Relaxed surfaces of Mo2Co3Si (P63/mmc)

Miller indices refer to the conventional cell with roughly a = 4.7 Å, c = 7.5 Å. A slab's termination, or an adsorbate's site, needn't be the most stable one. Unless it was free, the lattice is the bulk crystal's, which may come from another functional.

A (11-22) slab with N added as an adsorbate (48 Co, 32 Mo, 1 N and 16 Si atoms), relaxed in RPBE with the first 50 atoms held:
97
Lattice="8.8384 0 0 0 16.5968 0 0 0 22.6322" pbc="T T F"
Co 0.308 13.887 6.165
Co 4.727 15.158 6.165
Si 6.292 0.035 6.933
Si 1.873 12.413 6.933
Co 4.024 0.666 6.987
Co 8.443 11.782 6.987
Co 4.201 13.085 6.972
Co 8.62 15.96 6.972
Mo 1.364 1.554 7.068
Mo 5.758 2.711 7.106
Co 8.412 3.708 7.065
Si 1.796 4.283 7.079
Co 4.13 5.053 7.131
Co 8.549 7.395 7.131
Si 6.215 8.164 7.079
Co 3.993 8.739 7.065
Mo 1.339 9.737 7.106
Mo 5.783 10.893 7.068
Mo 6.723 13.859 7.254
Mo 2.303 15.186 7.254
Mo 6.631 5.555 7.563
Mo 2.211 6.893 7.563
Co 7.81 1.51 7.892
Co 3.403 2.812 7.904
Co 7.822 9.635 7.904
Co 3.391 10.937 7.892
Mo 0.099 13.817 8.714
Mo 4.518 15.228 8.714
Mo 0.058 5.516 8.934
Mo 4.477 6.932 8.934
Co 2.75 0.764 8.97
Co 7.17 11.684 8.97
Si 4.935 12.452 9.027
Co 2.716 13.116 8.966
Co 7.135 15.929 8.966
Si 0.516 16.592 9.027
Co 7.155 3.451 9.071
Co 2.736 8.996 9.071
Si 4.899 4.189 9.158
Co 2.693 4.852 9.169
Co 7.112 7.596 9.169
Si 0.48 8.258 9.158
Mo 5.311 1.411 9.289
Mo 0.894 2.762 9.324
Mo 5.313 9.686 9.324
Mo 0.892 11.036 9.289
Co 6.537 13.867 9.953
Co 2.117 15.178 9.953
Co 6.47 5.568 10.18
Co 2.05 6.879 10.18
Mo 7.687 1.381 10.791
Mo 3.264 2.766 10.778
Mo 7.697 9.708 10.846
Mo 3.281 11.061 10.809
Co 1.465 13.142 10.949
Si 8.108 12.475 10.96
Co 5.881 15.895 10.953
Si 3.667 16.554 11.031
Co 1.423 0.701 11.071
Si 8.072 4.157 11.099
Si 3.654 8.298 11.105
Co 5.855 11.746 11.064
Co 5.836 3.378 11.163
Co 1.457 4.819 11.156
Co 5.872 7.631 11.165
Co 1.419 9.054 11.162
Mo 4.1 13.819 11.19
Mo 8.522 15.227 11.215
Mo 4.074 5.527 11.421
Mo 8.485 6.93 11.416
Co 5.169 1.337 12.221
Co 0.775 2.664 12.206
Co 5.198 9.81 12.247
Co 0.77 11.098 12.221
Mo 6.391 13.84 12.549
Mo 1.97 15.194 12.659
Mo 6.285 5.574 12.88
Mo 1.861 6.892 12.879
Mo 7.259 11.002 13.032
Si 2.371 12.583 13.031
Co 8.833 13.297 12.989
Co 4.605 15.558 13.043
Si 6.805 16.483 13.019
Co 0.155 0.51 13.141
Mo 2.81 1.396 13.12
Mo 7.222 2.606 13.053
Co 4.558 3.481 13.138
Co 0.148 8.958 13.146
Mo 2.807 9.855 13.064
Co 4.598 12.017 13.072
Si 2.3 4.1 13.178
Co 8.806 4.801 13.15
Co 4.387 7.66 13.159
Si 6.715 8.33 13.203
N 1.768 0.009 13.986
Co 3.85 5.585 13.961
Co 8.281 6.858 13.977

A (11-22) slab with N added as an adsorbate (48 Co, 32 Mo, 1 N and 16 Si atoms), relaxed in RPBE with the first 50 atoms held:
97
Lattice="8.8384 0 0 0 16.5968 0 0 0 22.6322" pbc="T T F"
Co 0.308 13.887 6.165
Co 4.727 15.158 6.165
Si 6.292 0.035 6.933
Si 1.873 12.413 6.933
Co 4.024 0.666 6.987
Co 8.443 11.782 6.987
Co 4.201 13.085 6.972
Co 8.62 15.96 6.972
Mo 1.364 1.554 7.068
Mo 5.758 2.711 7.106
Co 8.412 3.708 7.065
Si 1.796 4.283 7.079
Co 4.13 5.053 7.131
Co 8.549 7.395 7.131
Si 6.215 8.164 7.079
Co 3.993 8.739 7.065
Mo 1.339 9.737 7.106
Mo 5.783 10.893 7.068
Mo 6.723 13.859 7.254
Mo 2.303 15.186 7.254
Mo 6.631 5.555 7.563
Mo 2.211 6.893 7.563
Co 7.81 1.51 7.892
Co 3.403 2.812 7.904
Co 7.822 9.635 7.904
Co 3.391 10.937 7.892
Mo 0.099 13.817 8.714
Mo 4.518 15.228 8.714
Mo 0.058 5.516 8.934
Mo 4.477 6.932 8.934
Co 2.75 0.764 8.97
Co 7.17 11.684 8.97
Si 4.935 12.452 9.027
Co 2.716 13.116 8.966
Co 7.135 15.929 8.966
Si 0.516 16.592 9.027
Co 7.155 3.451 9.071
Co 2.736 8.996 9.071
Si 4.899 4.189 9.158
Co 2.693 4.852 9.169
Co 7.112 7.596 9.169
Si 0.48 8.258 9.158
Mo 5.311 1.411 9.289
Mo 0.894 2.762 9.324
Mo 5.313 9.686 9.324
Mo 0.892 11.036 9.289
Co 6.537 13.867 9.953
Co 2.117 15.178 9.953
Co 6.47 5.568 10.18
Co 2.05 6.879 10.18
Mo 7.686 1.384 10.813
Mo 3.28 2.726 10.834
Mo 7.698 9.713 10.84
Mo 3.28 11.059 10.812
Si 8.109 12.49 10.971
Co 1.476 13.156 10.959
Co 5.891 15.89 10.962
Si 3.686 16.55 10.97
Co 1.431 0.698 11.057
Si 8.067 4.168 11.141
Si 3.656 8.29 11.103
Co 5.855 11.746 11.061
Co 5.831 3.398 11.175
Co 1.438 4.831 11.163
Co 5.878 7.62 11.172
Co 1.424 9.063 11.163
Mo 4.11 13.812 11.2
Mo 8.528 15.228 11.196
Mo 4.01 5.481 11.402
Mo 8.497 6.95 11.422
Co 5.175 1.326 12.223
Co 0.775 2.637 12.219
Co 0.775 11.131 12.211
Co 5.211 9.805 12.251
Mo 6.38 13.849 12.57
Mo 1.951 15.189 12.566
Mo 1.825 6.929 12.879
Mo 2.821 1.414 13.023
Mo 6.281 5.582 12.962
Mo 7.253 11.021 13.025
Co 0.043 13.354 13.002
Co 4.45 15.687 13.001
Co 0.179 0.44 13.062
Mo 7.226 2.504 13.051
Co 4.516 3.471 13.115
Co 4.387 7.659 13.144
Co 0.152 9.02 13.136
Mo 2.819 9.872 13.061
Co 4.599 12.007 13.069
Si 2.379 12.593 13.052
Si 6.784 16.44 13.059
Si 2.287 4.08 13.195
Si 6.754 8.331 13.189
Co 0.041 4.757 13.251
Co 3.791 5.594 13.931
Co 8.372 6.926 14.066
N 7.578 5.328 14.341

A (11-20) slab (24 Co, 16 Mo and 8 Si atoms), relaxed in RPBE:
48
Lattice="7.4272 0 0 0 8.2984 0 0 0 24.0964" pbc="T T F"
Co 5.57 0.21 7.434
Co 1.857 8.089 7.434
Co 5.57 2.67 8.42
Si 0 4.149 8.439
Si 3.714 4.149 8.439
Co 1.857 5.628 8.42
Mo 0.378 1.409 8.639
Mo 3.335 1.409 8.639
Mo 4.092 6.889 8.639
Mo 7.049 6.889 8.639
Co 1.857 3.395 9.54
Co 5.57 4.903 9.54
Co 5.57 0.703 9.674
Co 1.857 7.595 9.674
Co 1.857 1.417 10.827
Mo 4.21 2.774 10.848
Mo 6.93 2.774 10.848
Mo 0.497 5.525 10.848
Mo 3.217 5.525 10.848
Co 5.57 6.881 10.827
Si 0 0 10.956
Si 3.714 0 10.956
Co 1.857 3.454 11.949
Co 5.57 4.845 11.949
Co 5.57 0.696 12.147
Co 1.857 7.603 12.147
Si 0 4.149 13.14
Si 3.714 4.149 13.14
Mo 0.497 1.376 13.248
Mo 3.217 1.376 13.248
Mo 4.21 6.923 13.248
Mo 6.93 6.923 13.248
Co 5.57 2.732 13.269
Co 1.857 5.566 13.269
Co 1.857 3.446 14.423
Co 5.57 4.852 14.423
Co 5.57 0.754 14.557
Co 1.857 7.544 14.557
Mo 4.092 2.74 15.458
Mo 7.049 2.74 15.458
Mo 0.378 5.558 15.458
Mo 3.335 5.558 15.458
Si 0 0 15.657
Si 3.714 0 15.657
Co 1.857 1.479 15.676
Co 5.57 6.819 15.676
Co 1.857 3.939 16.662
Co 5.57 4.359 16.662

A (11-20) slab with N added as an adsorbate (24 Co, 16 Mo, 1 N and 8 Si atoms), relaxed in RPBE with the first 34 atoms held:
49
Lattice="7.4272 0 0 0 8.2984 0 0 0 24.0964" pbc="T T F"
Co 5.57 0.21 6.184
Co 1.857 8.089 6.184
Co 5.57 2.67 7.17
Si 0 4.149 7.189
Si 3.714 4.149 7.189
Co 1.857 5.628 7.17
Mo 0.378 1.409 7.389
Mo 3.335 1.409 7.389
Mo 4.092 6.889 7.389
Mo 7.049 6.889 7.389
Co 1.857 3.395 8.29
Co 5.57 4.903 8.29
Co 5.57 0.703 8.424
Co 1.857 7.595 8.424
Co 1.857 1.417 9.577
Mo 4.21 2.774 9.598
Mo 6.93 2.774 9.598
Mo 0.497 5.525 9.598
Mo 3.217 5.525 9.598
Co 5.57 6.881 9.577
Si 0 0 9.706
Si 3.714 0 9.706
Co 1.857 3.454 10.699
Co 5.57 4.845 10.699
Co 5.57 0.696 10.897
Co 1.857 7.603 10.897
Si 0 4.149 11.89
Si 3.714 4.149 11.89
Mo 0.497 1.376 11.998
Mo 3.217 1.376 11.998
Co 5.57 2.732 12.019
Co 1.857 5.566 12.019
Mo 4.21 6.923 11.998
Mo 6.93 6.923 11.998
Co 1.895 3.431 13.162
Co 5.532 4.867 13.162
Co 5.563 0.741 13.288
Co 1.864 7.557 13.288
Mo 4.169 2.774 14.226
Mo 3.259 5.524 14.226
Mo 7.104 2.704 14.262
Mo 0.323 5.594 14.262
Si 0 0 14.364
Si 3.714 0 14.385
Co 1.925 1.472 14.419
Co 5.503 6.826 14.42
Co 1.873 3.814 15.462
Co 5.555 4.483 15.462
N 0 4.149 15.631

A (11-20) slab with N added as an adsorbate (24 Co, 16 Mo, 1 N and 8 Si atoms), relaxed in RPBE with the first 34 atoms held:
49
Lattice="7.4272 0 0 0 8.2984 0 0 0 24.0964" pbc="T T F"
Co 5.57 0.21 6.184
Co 1.857 8.089 6.184
Co 5.57 2.67 7.17
Si 0 4.149 7.189
Si 3.714 4.149 7.189
Co 1.857 5.628 7.17
Mo 0.378 1.409 7.389
Mo 3.335 1.409 7.389
Mo 4.092 6.889 7.389
Mo 7.049 6.889 7.389
Co 1.857 3.395 8.29
Co 5.57 4.903 8.29
Co 5.57 0.703 8.424
Co 1.857 7.595 8.424
Co 1.857 1.417 9.577
Mo 4.21 2.774 9.598
Mo 6.93 2.774 9.598
Mo 0.497 5.525 9.598
Mo 3.217 5.525 9.598
Co 5.57 6.881 9.577
Si 0 0 9.706
Si 3.714 0 9.706
Co 1.857 3.454 10.699
Co 5.57 4.845 10.699
Co 5.57 0.696 10.897
Co 1.857 7.603 10.897
Si 0 4.149 11.89
Si 3.714 4.149 11.89
Mo 0.497 1.376 11.998
Mo 3.217 1.376 11.998
Co 5.57 2.732 12.019
Co 1.857 5.566 12.019
Mo 4.21 6.923 11.998
Mo 6.93 6.923 11.998
Co 1.857 3.45 13.185
Co 5.57 4.85 13.157
Co 1.857 7.576 13.242
Co 5.57 0.746 13.291
Mo 4.081 2.749 14.216
Mo 7.06 2.749 14.216
Mo 0.401 5.563 14.33
Mo 3.312 5.563 14.33
Co 1.857 1.441 14.403
Co 5.57 6.816 14.427
Si 3.715 8.297 14.375
Si 7.426 8.297 14.375
Co 5.57 4.349 15.412
Co 1.857 3.669 15.477
N 1.857 5.517 15.609
